Relaxed crystal structures

Hf2ZrAl (P63/mmc), relaxed in r2SCAN:
{"group": "P6_3/mmc", "cell": {"a": 3.168, "c": 19.693}, "sites": [["Hf", "4f", "1/3", "2/3", 0.6301], ["Al", "2c", "1/3", "2/3", 0.25], ["Zr", "2a", 0, 0, 0]]}

Hf2ZrP (Cmcm), relaxed in r2SCAN:
{"group": "Cmcm", "cell": {"a": 3.595, "b": 10.386, "c": 8.307}, "sites": [["Hf", "8f", 0, 0.1386, 0.0437], ["Zr", "4c", 0, 0.4389, 0.25], ["P", "4c", 0, 0.7307, 0.25]]}

Hf2ZrP (P42/n), relaxed in r2SCAN:
{"group": "P4_2/n", "origin": 2, "cell": {"a": 10.73, "c": 5.327}, "sites": [["Hf", "8g", 0.1668, 0.6426, 0.7176], ["Zr", "8g", 0.1122, 0.2781, 0.5294], ["Hf", "8g", 0.0701, 0.5342, 0.238], ["P", "8g", 0.0419, 0.2918, 0.0371]]}
